Relaxed structures from a DFT study of acetylacetone (enol) adsorbed on bare bixbyite Y2O3(111)

They can include metastable forms and reference structures, such as a clean host or a free molecule. Learned potentials proposed many of the starting structures, and made any amorphous part.

A slab (C5H8O74Y48), relaxed in r2SCAN+rVV10 with the first 40 atoms held:
135
Lattice="14.9658 0 0 -7.4829 12.9608 0 0 0 29" pbc="T T F"
O -0.028 6.558 5
O -1.793 9.699 5
O 1.81 9.658 5.001
O 3.585 6.307 5.317
O -3.818 6.697 5.316
O 0.222 12.912 5.317
O 9.199 3.11 5.449
O 7.665 6.412 5.45
O 10.955 0.029 5.457
O 5.573 3.434 5.451
O 2.027 3.454 5.459
O 9.457 9.473 5.458
Y 7.277 2.026 5.811
Y 9.565 5.29 5.811
Y 5.596 5.64 5.811
Y -0.003 8.639 5.75
Y -1.866 5.791 5.893
Y 3.393 8.45 5.894
Y -1.538 11.675 5.894
Y 11.103 2.109 6.04
Y 3.754 2.286 6.041
Y 1.62 5.535 6.039
Y 7.582 8.562 6.041
Y -3.504 8.785 6.039
Y 1.873 11.597 6.039
Y 0.318 2.337 6.259
Y -5.621 11.512 6.259
Y 5.294 12.068 6.259
O 1.976 0.774 6.368
O 13.301 1.325 6.368
O 7.161 10.857 6.368
O 5.379 0.816 6.641
O 11.563 4.25 6.64
O 5.496 7.889 6.642
O -0.355 4.382 6.806
O 3.86 10.463 6.805
O -3.515 11.072 6.805
O -1.696 7.598 7.076
O 1.743 7.694 7.076
O -0.058 10.624 7.076
O 7.551 2.3 7.97
O 5.676 5.28 7.98
O 9.206 5.407 7.975
O 11.002 1.903 8.21
O 3.621 2.483 8.216
O 7.814 8.578 8.214
O 0.298 2.102 8.446
O 2.006 5.135 8.36
O -4.06 8.656 8.358
O -5.794 11.652 8.443
O 2.035 12.141 8.357
O 5.5 12.157 8.444
Y 2.142 0.874 8.833
Y 5.583 1.353 8.805
Y 13.134 1.406 8.84
Y 11.016 4.163 8.805
Y 5.843 7.464 8.81
Y 7.165 10.675 8.832
Y 0.008 4.322 9.017
Y 7.479 4.331 9.014
Y -3.728 10.79 9.016
Y 3.709 10.785 9.047
Y 9.111 1.19 9.189
Y 3.941 4.489 9.224
Y 1.825 7.264 9.217
Y 9.378 7.301 9.222
Y -2.141 7.74 9.186
Y 0.296 10.923 9.21
O -0.286 6.518 9.601
O 1.962 9.451 9.635
O -1.708 9.91 9.552
O -2.008 3.509 9.68
O 5.448 9.473 9.684
O -3.422 12.946 9.715
O 7.14 0.1 9.802
O 11.319 6.146 9.82
O 3.959 6.741 9.822
O 9.284 3.374 10.046
O 5.752 3.25 10.051
O 7.405 6.367 10.059
O 13.215 0.942 10.973
O 1.719 1.024 10.98
O 7.555 10.982 10.96
O 0.36 4.243 11.235
O -3.917 10.581 11.277
O 3.595 11.147 11.268
O 9.48 0.772 11.367
O 3.4 4.377 11.402
O 9.596 7.848 11.389
O 0.214 10.8 11.499
O -1.978 7.83 11.613
O 1.649 7.324 11.698
Y -0.312 6.289 11.781
Y -1.849 9.986 11.77
Y 2.127 9.569 11.933
Y 7.498 0.109 11.963
Y -1.627 3.102 11.993
Y 11.208 6.353 11.99
Y 3.838 6.547 11.996
Y 5.596 10.003 11.987
Y -4.025 12.825 11.99
Y 9.023 9.926 12.145
Y 11.559 0.184 12.172
Y 1.868 2.849 12.152
Y 9.373 3.028 12.21
Y 5.402 3.368 12.211
Y 7.675 6.627 12.224
Y 14.951 0 12.286
O 4.02 8.61 12.546
O 7.305 2.246 12.555
O -2.036 5.18 12.571
O 9.38 5.223 12.58
O 5.76 5.54 12.583
O 3.842 1.914 12.725
O 11.37 2.341 12.722
O 7.269 8.705 12.723
O -1.929 12.088 12.927
O 0.03 2.078 13.035
O -5.684 11.918 13.041
O 5.677 11.94 13.045
H -0.361 9.95 14.149
O -1.34 10.181 14.111
O 1.234 10.183 14.064
C -1.404 11.632 14.186
H 3.297 11.655 14.289
C 1.155 11.436 14.429
C -0.01 12.168 14.459
H 9.924 0.198 14.82
H 7.511 0.205 14.888
C 2.456 12.066 14.863
H -3.367 11.581 15.039
H 4.994 0.135 15.307
C -2.389 12.01 15.271
H 2.67 11.784 15.897
H -2.054 11.64 16.24

A slab (C5H8O74Y48), relaxed in r2SCAN+rVV10 with the first 40 atoms held:
135
Lattice="14.9658 0 0 -7.4829 12.9608 0 0 0 29" pbc="T T F"
O -0.028 6.558 5
O -1.793 9.699 5
O 1.81 9.658 5.001
O 3.585 6.307 5.317
O -3.818 6.697 5.316
O 0.222 12.912 5.317
O 9.199 3.11 5.449
O 7.665 6.412 5.45
O 10.955 0.029 5.457
O 5.573 3.434 5.451
O 2.027 3.454 5.459
O 9.457 9.473 5.458
Y 7.277 2.026 5.811
Y 9.565 5.29 5.811
Y 5.596 5.64 5.811
Y -0.003 8.639 5.75
Y -1.866 5.791 5.893
Y 3.393 8.45 5.894
Y -1.538 11.675 5.894
Y 11.103 2.109 6.04
Y 3.754 2.286 6.041
Y 1.62 5.535 6.039
Y 7.582 8.562 6.041
Y -3.504 8.785 6.039
Y 1.873 11.597 6.039
Y 0.318 2.337 6.259
Y -5.621 11.512 6.259
Y 5.294 12.068 6.259
O 1.976 0.774 6.368
O 13.301 1.325 6.368
O 7.161 10.857 6.368
O 5.379 0.816 6.641
O 11.563 4.25 6.64
O 5.496 7.889 6.642
O -0.355 4.382 6.806
O 3.86 10.463 6.805
O -3.515 11.072 6.805
O -1.696 7.598 7.076
O 1.743 7.694 7.076
O -0.058 10.624 7.076
O 7.557 2.267 7.968
O 5.663 5.267 7.967
O 9.208 5.371 7.963
O 11.006 1.902 8.215
O 3.622 2.481 8.212
O 7.808 8.582 8.213
O -4.05 8.659 8.345
O 0.291 2.107 8.444
O 2.006 5.123 8.357
O -5.808 11.662 8.437
O 2.033 12.127 8.36
O 5.515 12.153 8.452
Y 2.131 0.875 8.817
Y 5.59 1.337 8.797
Y 13.13 1.413 8.829
Y 11.022 4.19 8.835
Y 5.847 7.457 8.808
Y 7.191 10.668 8.884
Y -0.005 4.322 9.015
Y 7.476 4.304 8.989
Y -3.758 10.784 9.02
Y 3.735 10.797 9.022
Y 9.122 1.183 9.21
Y 3.946 4.475 9.221
Y 1.823 7.224 9.198
Y 9.384 7.272 9.172
Y -2.146 7.761 9.216
Y 0.286 10.922 9.208
O -0.289 6.514 9.575
O 1.962 9.442 9.602
O -1.716 9.978 9.626
O -2.009 3.499 9.692
O 5.454 9.472 9.698
O -3.437 12.957 9.658
O 7.156 0.068 9.814
O 3.963 6.739 9.824
O 11.33 6.181 9.856
O 5.749 3.224 10.048
O 9.279 3.369 10.045
O 7.378 6.307 10.006
O 13.229 0.933 10.969
O 1.687 0.98 10.977
O 7.601 10.972 11.04
O 0.331 4.245 11.238
O -4.029 10.592 11.234
O 3.611 11.131 11.24
O 9.476 7.787 11.266
O 9.493 0.761 11.371
O 3.379 4.37 11.385
O -1.925 7.884 11.58
O 1.655 7.303 11.663
O 0.296 10.735 11.7
Y -0.34 6.309 11.757
Y 2.165 9.524 11.781
Y -1.925 10.098 11.83
Y -3.912 12.848 11.897
Y 7.428 0.084 11.978
Y -1.651 3.144 12.006
Y 3.844 6.523 11.994
Y 5.601 9.979 12.002
Y 11.554 0.188 12.143
Y 1.842 2.834 12.128
Y -3.781 6.548 12.128
Y 14.897 0.004 12.223
Y 9.386 3.036 12.212
Y 5.393 3.329 12.212
Y 7.653 6.53 12.164
Y 9.053 9.697 12.219
O -1.958 12.207 12.499
O 7.318 2.242 12.576
O -2.071 5.232 12.577
O 9.411 5.227 12.588
O 5.731 5.484 12.586
O 3.985 8.604 12.59
O 7.179 8.572 12.62
O 3.792 1.931 12.723
O 11.38 2.324 12.731
O 0.008 2.058 13.028
O 5.669 11.948 13.041
O -5.571 11.958 13.266
O -4.238 8.601 13.609
H -1.642 8.516 14.017
C -3.563 9.47 14.346
O 8.608 10.316 14.541
C -5.336 11.366 14.518
C -3.97 10.727 14.697
C -2.217 8.975 14.835
H 8.839 9.658 15.207
H -3.258 11.33 15.248
H -1.63 9.756 15.317
H -6.628 12.759 15.502
H 2.577 0.232 15.552
H -2.376 8.165 15.552
C -5.617 12.367 15.624
H -5.524 11.905 16.608

A slab (C5H8O74Y48), relaxed in r2SCAN+rVV10 with the first 40 atoms held:
135
Lattice="14.9658 0 0 -7.4829 12.9608 0 0 0 29" pbc="T T F"
O -0.028 6.558 5
O -1.793 9.699 5
O 1.81 9.658 5.001
O 3.585 6.307 5.317
O -3.818 6.697 5.316
O 0.222 12.912 5.317
O 9.199 3.11 5.449
O 7.665 6.412 5.45
O 10.955 0.029 5.457
O 5.573 3.434 5.451
O 2.027 3.454 5.459
O 9.457 9.473 5.458
Y 7.277 2.026 5.811
Y 9.565 5.29 5.811
Y 5.596 5.64 5.811
Y -0.003 8.639 5.75
Y -1.866 5.791 5.893
Y 3.393 8.45 5.894
Y -1.538 11.675 5.894
Y 11.103 2.109 6.04
Y 3.754 2.286 6.041
Y 1.62 5.535 6.039
Y 7.582 8.562 6.041
Y -3.504 8.785 6.039
Y 1.873 11.597 6.039
Y 0.318 2.337 6.259
Y -5.621 11.512 6.259
Y 5.294 12.068 6.259
O 1.976 0.774 6.368
O 13.301 1.325 6.368
O 7.161 10.857 6.368
O 5.379 0.816 6.641
O 11.563 4.25 6.64
O 5.496 7.889 6.642
O -0.355 4.382 6.806
O 3.86 10.463 6.805
O -3.515 11.072 6.805
O -1.696 7.598 7.076
O 1.743 7.694 7.076
O -0.058 10.624 7.076
O 7.56 2.273 7.971
O 5.679 5.275 7.974
O 9.211 5.395 7.973
O 10.996 1.892 8.211
O 3.627 2.492 8.207
O 7.819 8.581 8.22
O 0.288 2.109 8.44
O 2.009 5.124 8.356
O -4.051 8.652 8.354
O -5.808 11.671 8.431
O 2.025 12.114 8.37
O 5.516 12.15 8.452
Y 2.135 0.881 8.811
Y 5.59 1.346 8.797
Y 13.127 1.411 8.817
Y 11.01 4.166 8.818
Y 5.858 7.462 8.81
Y 7.2 10.671 8.892
Y -0.006 4.323 9.012
Y 7.483 4.312 8.999
Y -3.747 10.8 9.008
Y 3.733 10.791 9.025
Y 9.109 1.163 9.216
Y 3.952 4.481 9.221
Y 1.829 7.224 9.2
Y 9.389 7.292 9.216
Y -2.141 7.762 9.214
Y 0.264 10.9 9.225
O -0.282 6.518 9.58
O 1.957 9.438 9.611
O -1.735 9.951 9.646
O 4.048 0.019 9.655
O -2.015 3.499 9.682
O 5.464 9.472 9.705
O 7.142 0.052 9.814
O 11.328 6.147 9.841
O 3.972 6.744 9.822
O 5.756 3.236 10.05
O 9.276 3.354 10.048
O 7.407 6.332 10.033
O 13.211 0.929 10.953
O 1.682 1 10.963
O 7.62 10.968 11.047
O 0.338 4.245 11.226
O -4.09 10.655 11.167
O 3.611 11.123 11.241
O 9.468 0.736 11.381
O 3.388 4.38 11.386
O 9.576 7.803 11.372
O -1.96 7.827 11.583
O 1.668 7.298 11.668
O 0.268 10.7 11.724
Y -0.322 6.306 11.764
Y 2.16 9.525 11.792
Y -2.036 10.046 11.882
Y -3.928 12.864 11.903
Y 7.392 0.035 11.984
Y -1.645 3.12 11.993
Y 11.222 6.399 12.038
Y 3.858 6.529 11.993
Y 5.623 9.974 12.011
Y 11.544 0.176 12.138
Y 1.844 2.844 12.124
Y 14.889 0.013 12.188
Y 9.362 2.991 12.213
Y 5.398 3.334 12.215
Y 7.674 6.543 12.194
Y 9.109 9.763 12.277
O -1.998 12.165 12.509
O 7.295 2.206 12.579
O -2.027 5.189 12.595
O 9.41 5.188 12.585
O 5.751 5.493 12.591
O 3.997 8.606 12.594
O 7.222 8.587 12.639
O 3.792 1.946 12.718
O 11.372 2.316 12.716
O 0.008 2.059 13.016
O 5.67 11.952 13.033
O -5.633 12.03 13.271
O -3.795 9.474 13.601
O 8.513 10.397 14.544
C -3.488 10.236 14.644
H -1.332 10.188 14.55
C -5.61 11.615 14.613
C -4.258 11.239 15.137
H -7.335 12.782 15.147
C -2.142 9.942 15.254
H 8.69 9.856 15.321
H 1.706 0.617 15.458
H -2.063 8.877 15.486
C -6.312 12.628 15.496
H -3.88 11.816 15.971
H -1.958 10.524 16.155
H -6.346 12.281 16.53

A slab (C5H8O74Y48), relaxed in r2SCAN+rVV10 with the first 40 atoms held:
135
Lattice="14.9658 0 0 -7.4829 12.9608 0 0 0 29" pbc="T T F"
O -0.028 6.558 5
O -1.793 9.699 5
O 1.81 9.658 5.001
O 3.585 6.307 5.317
O -3.818 6.697 5.316
O 0.222 12.912 5.317
O 9.199 3.11 5.449
O 7.665 6.412 5.45
O 10.955 0.029 5.457
O 5.573 3.434 5.451
O 2.027 3.454 5.459
O 9.457 9.473 5.458
Y 7.277 2.026 5.811
Y 9.565 5.29 5.811
Y 5.596 5.64 5.811
Y -0.003 8.639 5.75
Y -1.866 5.791 5.893
Y 3.393 8.45 5.894
Y -1.538 11.675 5.894
Y 11.103 2.109 6.04
Y 3.754 2.286 6.041
Y 1.62 5.535 6.039
Y 7.582 8.562 6.041
Y -3.504 8.785 6.039
Y 1.873 11.597 6.039
Y 0.318 2.337 6.259
Y -5.621 11.512 6.259
Y 5.294 12.068 6.259
O 1.976 0.774 6.368
O 13.301 1.325 6.368
O 7.161 10.857 6.368
O 5.379 0.816 6.641
O 11.563 4.25 6.64
O 5.496 7.889 6.642
O -0.355 4.382 6.806
O 3.86 10.463 6.805
O -3.515 11.072 6.805
O -1.696 7.598 7.076
O 1.743 7.694 7.076
O -0.058 10.624 7.076
O 7.555 2.268 7.973
O 5.668 5.27 7.971
O 9.202 5.38 7.966
O 10.997 1.899 8.21
O 3.629 2.483 8.211
O 7.809 8.583 8.212
O -4.049 8.664 8.349
O 0.291 2.108 8.437
O 2.009 5.125 8.355
O -5.803 11.662 8.441
O 2.035 12.128 8.363
O 5.525 12.15 8.453
Y 2.138 0.88 8.807
Y 5.589 1.338 8.798
Y 13.125 1.416 8.813
Y 11.014 4.185 8.821
Y 5.849 7.458 8.807
Y 7.205 10.661 8.904
Y -0.003 4.322 9.012
Y 7.478 4.313 8.997
Y -3.774 10.779 9.039
Y 3.747 10.799 9.022
Y 9.116 1.18 9.216
Y 3.948 4.479 9.222
Y 1.827 7.226 9.198
Y 9.378 7.292 9.191
Y -2.146 7.759 9.208
Y 0.296 10.924 9.204
O -0.288 6.52 9.577
O 1.972 9.443 9.598
O -1.714 9.975 9.62
O -2.011 3.505 9.676
O 5.461 9.47 9.706
O -3.432 12.945 9.667
O 7.146 0.064 9.822
O 11.329 6.178 9.822
O 3.964 6.742 9.821
O 5.752 3.229 10.048
O 9.279 3.361 10.045
O 7.383 6.323 10.024
O 13.194 0.939 10.945
O 1.692 1.016 10.943
O 7.628 10.937 11.058
O 0.342 4.251 11.226
O 3.618 11.134 11.237
O 9.493 7.829 11.289
O -4.009 10.567 11.3
O 9.473 0.75 11.385
O 3.386 4.383 11.388
O -1.934 7.877 11.603
O 1.661 7.31 11.664
O 0.308 10.738 11.686
Y -0.33 6.308 11.757
Y 2.182 9.529 11.777
Y -1.888 10.082 11.805
Y -3.91 12.86 11.91
Y 7.403 0.076 11.989
Y -1.652 3.134 11.985
Y 3.853 6.53 11.992
Y 5.626 9.982 12.007
Y 11.548 0.185 12.146
Y 1.846 2.84 12.123
Y 11.186 6.47 12.071
Y 14.894 0.019 12.169
Y 9.37 3.014 12.209
Y 5.4 3.348 12.211
Y 7.67 6.567 12.187
Y 9.09 9.728 12.372
O 7.303 2.23 12.581
O -2.05 5.21 12.564
O 9.394 5.203 12.577
O 5.745 5.507 12.586
O 3.999 8.609 12.589
O -1.97 12.16 12.568
O 3.81 1.942 12.701
O 11.372 2.327 12.73
O 7.205 8.605 12.697
O 0 2.068 12.999
O 5.677 11.953 13.028
O -5.656 12.106 13.162
O -4.316 8.085 13.771
H -5.688 11.883 14.099
O 8.944 10.066 14.698
H 10.795 5.561 14.833
H -2.652 6.432 14.923
C -4.409 7.669 14.986
C -3.669 6.405 15.322
C 9.023 9.444 15.789
C 9.792 8.28 15.975
H 11.328 6.21 16.391
H 7.188 10.042 16.662
C 8.243 10.007 16.943
H 9.793 7.827 16.957
H 8.556 11.038 17.12
H 8.36 9.43 17.858

A slab (C5H8O74Y48), relaxed in r2SCAN+rVV10 with the first 40 atoms held:
135
Lattice="14.9658 0 0 -7.4829 12.9608 0 0 0 29" pbc="T T F"
O -0.028 6.558 5
O -1.793 9.699 5
O 1.81 9.658 5.001
O 3.585 6.307 5.317
O -3.818 6.697 5.316
O 0.222 12.912 5.317
O 9.199 3.11 5.449
O 7.665 6.412 5.45
O 10.955 0.029 5.457
O 5.573 3.434 5.451
O 2.027 3.454 5.459
O 9.457 9.473 5.458
Y 7.277 2.026 5.811
Y 9.565 5.29 5.811
Y 5.596 5.64 5.811
Y -0.003 8.639 5.75
Y -1.866 5.791 5.893
Y 3.393 8.45 5.894
Y -1.538 11.675 5.894
Y 11.103 2.109 6.04
Y 3.754 2.286 6.041
Y 1.62 5.535 6.039
Y 7.582 8.562 6.041
Y -3.504 8.785 6.039
Y 1.873 11.597 6.039
Y 0.318 2.337 6.259
Y -5.621 11.512 6.259
Y 5.294 12.068 6.259
O 1.976 0.774 6.368
O 13.301 1.325 6.368
O 7.161 10.857 6.368
O 5.379 0.816 6.641
O 11.563 4.25 6.64
O 5.496 7.889 6.642
O -0.355 4.382 6.806
O 3.86 10.463 6.805
O -3.515 11.072 6.805
O -1.696 7.598 7.076
O 1.743 7.694 7.076
O -0.058 10.624 7.076
O 7.558 2.283 7.973
O 5.678 5.275 7.975
O 9.194 5.389 7.969
O 10.994 1.89 8.21
O 3.626 2.491 8.207
O 7.812 8.581 8.215
O 0.289 2.11 8.442
O 2.006 5.124 8.358
O -4.063 8.66 8.357
O -5.8 11.662 8.436
O 2.031 12.118 8.376
O 5.517 12.15 8.452
Y 2.136 0.877 8.804
Y 5.592 1.353 8.794
Y 13.126 1.414 8.813
Y 11.002 4.162 8.811
Y 5.85 7.462 8.807
Y 7.198 10.67 8.871
Y -0.008 4.334 9.019
Y 7.478 4.317 9.01
Y -3.717 10.79 9.024
Y 3.728 10.79 9.033
Y 9.105 1.166 9.218
Y 3.947 4.483 9.217
Y 1.823 7.23 9.202
Y 9.38 7.286 9.203
Y -2.155 7.76 9.213
Y 0.262 10.905 9.236
O -0.283 6.523 9.583
O 1.965 9.44 9.621
O 4.052 0.016 9.66
O -2.017 3.5 9.682
O 5.473 9.471 9.719
O -1.717 9.942 9.659
O 7.136 0.07 9.811
O 11.293 6.132 9.82
O 3.97 6.742 9.817
O 7.393 6.348 10.048
O 5.75 3.24 10.054
O 9.272 3.358 10.054
O 13.203 0.931 10.951
O 1.684 1.001 10.954
O 7.633 10.965 11.029
O 0.334 4.265 11.24
O -4.048 10.641 11.209
O 3.615 11.12 11.255
O 9.464 0.746 11.389
O 3.389 4.379 11.386
O 9.543 7.811 11.358
O -2.042 7.786 11.488
O 1.672 7.302 11.648
O 0.294 10.755 11.658
Y -0.341 6.348 11.774
Y 2.143 9.525 11.81
Y -3.912 12.854 11.882
Y 7.381 0.044 11.98
Y -1.643 3.127 11.985
Y 11.215 6.383 12.017
Y 3.843 6.531 11.984
Y -1.939 10.005 11.969
Y 5.621 9.979 12.016
Y 11.537 0.181 12.141
Y 1.845 2.848 12.112
Y 14.885 0.023 12.17
Y 9.352 3 12.216
Y 5.395 3.347 12.217
Y 7.67 6.585 12.211
Y 9.126 9.796 12.204
O 7.288 2.221 12.582
O -2.032 5.187 12.591
O 9.369 5.207 12.598
O 5.75 5.516 12.591
O 4.007 8.605 12.591
O -1.998 12.152 12.554
O 3.793 1.938 12.712
O 11.37 2.327 12.716
O 7.284 8.667 12.772
O 0.013 2.055 13.013
O 5.677 11.949 13.029
O -5.688 11.967 13.244
O -3.8 9.299 13.6
O -0.889 8.783 13.774
H -5.568 12.112 14.186
C -1.323 7.882 14.539
C -3.785 8.438 14.547
H 9.022 8.224 14.609
H 0.671 7.098 14.686
H -0.642 5.871 14.839
C -2.67 7.691 14.935
C -0.322 6.889 15.087
C 9.885 8.224 15.287
H -2.839 6.917 15.673
H 9.88 7.305 15.87
H -5.226 9.066 15.971
H -0.273 6.947 16.176

A slab (C5H8O74Y48), relaxed in r2SCAN+rVV10 with the first 40 atoms held:
135
Lattice="14.9658 0 0 -7.4829 12.9608 0 0 0 29" pbc="T T F"
O -0.028 6.558 5
O -1.793 9.699 5
O 1.81 9.658 5.001
O 3.585 6.307 5.317
O -3.818 6.697 5.316
O 0.222 12.912 5.317
O 9.199 3.11 5.449
O 7.665 6.412 5.45
O 10.955 0.029 5.457
O 5.573 3.434 5.451
O 2.027 3.454 5.459
O 9.457 9.473 5.458
Y 7.277 2.026 5.811
Y 9.565 5.29 5.811
Y 5.596 5.64 5.811
Y -0.003 8.639 5.75
Y -1.866 5.791 5.893
Y 3.393 8.45 5.894
Y -1.538 11.675 5.894
Y 11.103 2.109 6.04
Y 3.754 2.286 6.041
Y 1.62 5.535 6.039
Y 7.582 8.562 6.041
Y -3.504 8.785 6.039
Y 1.873 11.597 6.039
Y 0.318 2.337 6.259
Y -5.621 11.512 6.259
Y 5.294 12.068 6.259
O 1.976 0.774 6.368
O 13.301 1.325 6.368
O 7.161 10.857 6.368
O 5.379 0.816 6.641
O 11.563 4.25 6.64
O 5.496 7.889 6.642
O -0.355 4.382 6.806
O 3.86 10.463 6.805
O -3.515 11.072 6.805
O -1.696 7.598 7.076
O 1.743 7.694 7.076
O -0.058 10.624 7.076
O 7.552 2.279 7.975
O 5.696 5.269 7.969
O 9.204 5.404 7.973
O 10.989 1.895 8.207
O 3.623 2.475 8.215
O 7.826 8.577 8.21
O 0.277 2.107 8.436
O 2.009 5.113 8.357
O -4.034 8.661 8.376
O 2.036 12.136 8.358
O 5.505 12.157 8.442
O -5.804 11.664 8.452
Y 5.573 1.335 8.807
Y 13.132 1.412 8.803
Y 10.992 4.167 8.793
Y 5.854 7.448 8.812
Y 7.172 10.661 8.813
Y 2.12 0.899 8.871
Y -0.009 4.347 9.024
Y 7.482 4.318 9.01
Y -3.732 10.794 9.033
Y 3.728 10.787 9.019
Y 9.104 1.177 9.216
Y 3.96 4.48 9.203
Y 1.834 7.215 9.213
Y 9.397 7.303 9.219
Y -2.098 7.735 9.236
Y 0.304 10.924 9.202
O 1.969 9.455 9.582
O -1.681 9.943 9.62
O 4.021 0.004 9.718
O 12.92 3.502 9.66
O -0.275 6.503 9.66
O 5.455 9.464 9.682
O 7.136 0.067 9.816
O 11.331 6.145 9.812
O 4.003 6.714 9.82
O 5.766 3.229 10.048
O 9.279 3.36 10.054
O 7.416 6.351 10.054
O 13.251 0.958 10.954
O 1.647 1.127 11.029
O 7.552 10.968 10.951
O 0.285 4.135 11.209
O 3.616 11.117 11.24
O -3.961 10.532 11.255
O 9.473 0.746 11.386
O 3.424 4.359 11.358
O 9.582 7.823 11.389
O 1.756 7.299 11.487
O 0.317 10.758 11.646
O -1.984 7.838 11.659
Y 2.149 9.491 11.774
Y -1.844 10.055 11.809
Y -1.699 3.147 11.882
Y 7.383 0.063 11.984
Y -0.218 6.28 11.969
Y 11.232 6.37 11.981
Y 3.825 6.52 12.017
Y 5.59 9.975 11.985
Y -3.976 12.839 12.016
Y 11.571 0.174 12.112
Y 9.034 9.901 12.142
Y 1.914 3.005 12.204
Y 9.364 2.999 12.217
Y 5.422 3.349 12.211
Y 7.686 6.599 12.217
Y 7.497 12.879 12.17
O 7.308 2.221 12.591
O -2.047 5.154 12.555
O 9.393 5.201 12.582
O 5.766 5.51 12.598
O 4 8.607 12.591
O -1.979 12.129 12.591
O 11.385 2.316 12.712
O 7.259 8.683 12.716
O 3.812 1.975 12.772
O -5.71 11.903 13.029
O 5.69 11.944 13.013
O -0.043 2.051 13.243
O 1.323 5.02 13.599
O 0.327 7.804 13.773
H -0.228 2.082 14.186
C 2.061 5.458 14.549
C 1.322 7.872 14.542
H 3.316 3.69 14.612
H 0.991 9.987 14.726
H 2.72 9.475 14.785
C 2.153 6.796 14.939
C 1.693 9.233 15.086
C 2.888 4.439 15.289
H 2.906 7.032 15.681
H 3.688 4.89 15.873
H 2.228 3.896 15.973
H 1.68 9.237 16.178
